Relaxed structures: F-43m LiZnN(110) on P-4m2 AlInP2(112) [zincblende (110)]

3 cells of LiZnN(110) on 1 of AlInP2(112), with [1-1-2] along [1-10]; the film is strained by −4.7% and −5.0% in the plane and +3.0% along its normal. The learned potential PET-MAD placed the film on the substrate, for up to three pairs of terminations. DFT then relaxed up to 6 Å on each side of the interface, with the rest of the substrate held and the rest of the film rigid, and the same atoms of each slab alone.

The interface (9 Al, 9 In, 39 Li, 39 N, 18 P and 39 Zn atoms), relaxed in r2SCAN+rVV10:
153
Lattice="5.6563 0 0 0 8.0216 0 0 0 56" pbc="T T F"
P 4.181 5.844 7.501
P 3.98 2.04 7.663
Al 5.234 3.911 8.226
In 5.264 7.989 8.18
Al 2.815 1.945 9.724
P 1.394 3.85 9.702
In 2.826 5.938 9.676
P 1.422 0.022 9.895
P 4.225 1.855 11.678
In 5.631 3.963 11.82
P 4.2 6.053 11.847
Al 5.641 7.956 11.811
P 1.414 7.875 13.702
In 2.828 1.949 13.792
Al 2.828 5.96 13.792
P 1.414 4.045 13.882
P 4.242 5.881 15.707
Al 0 3.966 15.797
In 0 7.977 15.797
P 4.242 2.051 15.887
P 1.414 3.887 17.712
Al 2.828 1.972 17.802
In 2.828 5.983 17.802
P 1.414 0.057 17.892
Al 5.645 0.008 19.778
P 4.191 1.885 19.773
In 0.006 3.933 19.832
P 4.287 6.069 19.833
Al 2.772 5.944 21.642
P 1.477 7.938 21.656
In 2.869 2.049 21.97
P 1.365 4.066 21.977
In 5.359 7.902 23.395
P 4 5.827 23.571
Al 5.651 4.218 23.982
P 4.383 2.077 24.078
Li 2.342 5.963 25.336
N 0.626 4.899 25.582
Zn 3.177 1.01 25.875
Zn 4.876 6.083 26.138
Li 5.367 2.18 26.516
Zn 1.73 3.699 26.643
N 3.395 7.177 26.551
N 1.587 1.765 26.658
Li 1.387 7.789 26.723
Li 4.536 7.925 28.022
Li 2.732 2.257 28.198
N 2.579 4.465 28.321
Li 0.719 5.266 28.301
Zn 2.671 6.511 28.327
N 4.579 1.869 28.385
N 0.725 7.17 28.413
Zn 0.769 1.164 28.488
Zn 4.382 3.784 28.57
Zn 3.628 1.14 30.106
Zn 1.715 3.815 30.083
N 5.448 4.508 30.112
Zn 5.456 6.571 30.088
N 3.547 7.16 30.138
N 1.715 1.814 30.174
Li 5.494 2.492 30.193
Li 3.557 5.228 30.198
Li 1.715 7.819 30.159
Zn 0.761 1.165 31.903
N 4.506 1.816 31.903
Li 2.635 2.495 31.903
Zn 4.531 3.838 31.903
N 2.62 4.49 31.903
Li 0.75 5.168 31.903
Zn 2.646 6.512 31.903
N 0.735 7.164 31.903
Li 4.521 7.842 31.903
Zn 3.589 1.165 33.673
N 1.678 1.816 33.673
Li 5.463 2.495 33.673
Zn 1.703 3.838 33.673
N 5.449 4.49 33.673
Li 3.578 5.168 33.673
Zn 5.474 6.512 33.673
N 3.563 7.164 33.673
Li 1.693 7.842 33.673
Zn 0.761 1.165 35.443
N 4.506 1.816 35.443
Li 2.635 2.495 35.444
Zn 4.531 3.838 35.443
N 2.62 4.49 35.443
Li 0.75 5.168 35.444
Zn 2.646 6.512 35.443
N 0.735 7.164 35.443
Li 4.521 7.842 35.444
Zn 3.589 1.165 37.213
N 1.678 1.816 37.213
Li 5.463 2.495 37.214
Zn 1.703 3.838 37.213
N 5.449 4.49 37.213
Li 3.578 5.168 37.214
Zn 5.474 6.512 37.213
N 3.563 7.164 37.213
Li 1.693 7.842 37.214
Zn 0.761 1.165 38.983
N 4.506 1.816 38.983
Li 2.635 2.495 38.984
Zn 4.531 3.838 38.983
N 2.62 4.49 38.983
Li 0.75 5.168 38.984
Zn 2.646 6.512 38.983
N 0.735 7.164 38.983
Li 4.521 7.842 38.984
Zn 3.589 1.165 40.753
N 1.678 1.816 40.753
Li 5.463 2.495 40.754
Zn 1.703 3.838 40.753
N 5.449 4.49 40.753
Li 3.578 5.168 40.754
Zn 5.474 6.512 40.753
N 3.563 7.164 40.753
Li 1.693 7.842 40.754
Zn 0.761 1.165 42.523
N 4.506 1.816 42.523
Li 2.635 2.495 42.524
Zn 4.531 3.838 42.523
N 2.62 4.49 42.523
Li 0.75 5.168 42.524
Zn 2.646 6.512 42.523
N 0.735 7.164 42.523
Li 4.521 7.842 42.524
Zn 3.561 1.145 44.22
Zn 1.675 3.818 44.22
Zn 5.446 6.492 44.22
N 1.663 1.806 44.283
N 5.434 4.479 44.283
N 3.548 7.153 44.283
Li 5.442 2.48 44.363
Li 3.557 5.154 44.363
Li 1.671 7.827 44.363
Li 2.635 2.494 45.883
Li 0.75 5.168 45.883
Li 4.521 7.842 45.883
N 4.496 1.808 46.018
N 2.61 4.482 46.018
N 0.725 7.156 46.018
Zn 0.744 1.152 46.261
Zn 4.515 3.826 46.261
Zn 2.63 6.499 46.261
Zn 3.485 1.089 47.556
Zn 1.599 3.763 47.556
Zn 5.37 6.437 47.556
N 1.704 1.836 47.887
N 5.475 4.51 47.887
N 3.59 7.183 47.887
Li 5.603 2.601 48.55
Li 3.717 5.275 48.55
Li 1.832 7.949 48.55

The strained slab of F-43m LiZnN(110) alone (39 Li, 39 N and 39 Zn atoms), relaxed in r2SCAN+rVV10:
117
Lattice="5.6563 0 0 0 8.0216 0 0 0 35.84" pbc="T T F"
Li 5.591 2.593 6.579
Li 3.706 5.267 6.579
Li 1.821 7.941 6.579
N 1.703 1.838 7.219
N 5.474 4.512 7.219
N 3.589 7.186 7.219
Zn 3.483 1.092 7.563
Zn 1.598 3.766 7.563
Zn 5.369 6.44 7.563
Zn 0.747 1.157 8.865
Zn 4.518 3.831 8.865
Zn 2.633 6.505 8.865
N 4.5 1.814 9.101
N 2.615 4.488 9.101
N 0.729 7.162 9.101
Li 2.649 2.507 9.248
Li 0.763 5.181 9.248
Li 4.534 7.855 9.248
N 1.668 1.812 10.844
Li 5.447 2.486 10.759
N 5.438 4.486 10.844
Li 3.561 5.16 10.759
N 3.553 7.16 10.844
Li 1.676 7.834 10.759
Zn 3.561 1.147 10.924
Zn 1.676 3.821 10.924
Zn 5.447 6.495 10.924
Zn 0.763 1.169 12.615
N 4.508 1.82 12.614
Li 2.638 2.499 12.615
Zn 4.534 3.843 12.615
N 2.623 4.494 12.614
Li 0.752 5.173 12.615
Zn 2.649 6.517 12.615
N 0.738 7.168 12.614
Li 4.523 7.847 12.615
Zn 3.591 1.169 14.385
N 1.68 1.82 14.384
Li 5.466 2.499 14.385
Zn 1.706 3.843 14.385
N 5.451 4.494 14.384
Li 3.581 5.173 14.385
Zn 5.477 6.517 14.385
N 3.566 7.168 14.384
Li 1.695 7.847 14.385
Zn 0.763 1.169 16.155
N 4.508 1.82 16.154
Li 2.638 2.499 16.155
Zn 4.534 3.843 16.155
N 2.623 4.494 16.154
Li 0.752 5.173 16.155
Zn 2.649 6.517 16.155
N 0.738 7.168 16.154
Li 4.523 7.847 16.155
Zn 3.591 1.169 17.925
N 1.68 1.82 17.925
Li 5.466 2.499 17.925
Zn 1.706 3.843 17.925
N 5.451 4.494 17.925
Li 3.581 5.173 17.925
Zn 5.477 6.517 17.925
N 3.566 7.168 17.925
Li 1.695 7.847 17.925
Zn 0.763 1.169 19.695
N 4.508 1.82 19.695
Li 2.638 2.499 19.695
Zn 4.534 3.843 19.695
N 2.623 4.494 19.695
Li 0.752 5.173 19.695
Zn 2.649 6.517 19.695
N 0.738 7.168 19.695
Li 4.523 7.847 19.695
Zn 3.591 1.169 21.465
N 1.68 1.82 21.465
Li 5.466 2.499 21.465
Zn 1.706 3.843 21.465
N 5.451 4.494 21.465
Li 3.581 5.173 21.465
Zn 5.477 6.517 21.465
N 3.566 7.168 21.465
Li 1.695 7.847 21.465
Zn 0.763 1.169 23.235
N 4.508 1.82 23.235
Li 2.638 2.499 23.235
Zn 4.534 3.843 23.235
N 2.623 4.494 23.235
Li 0.752 5.173 23.235
Zn 2.649 6.517 23.235
N 0.738 7.168 23.235
Li 4.523 7.847 23.235
Zn 3.563 1.149 24.931
Zn 1.678 3.823 24.931
Zn 5.449 6.497 24.931
N 1.665 1.81 24.994
N 5.436 4.484 24.994
N 3.551 7.158 24.994
Li 5.445 2.484 25.075
Li 3.559 5.158 25.075
Li 1.674 7.832 25.075
Li 2.638 2.499 26.595
Li 0.752 5.173 26.595
Li 4.523 7.846 26.595
N 4.498 1.812 26.73
N 2.613 4.486 26.73
N 0.727 7.16 26.73
Zn 0.747 1.156 26.973
Zn 4.518 3.83 26.973
Zn 2.632 6.504 26.973
Zn 3.487 1.094 28.268
Zn 1.602 3.768 28.268
Zn 5.373 6.441 28.268
N 1.707 1.84 28.599
N 5.478 4.514 28.599
N 3.592 7.188 28.599
Li 5.605 2.606 29.262
Li 3.72 5.279 29.262
Li 1.835 7.953 29.262
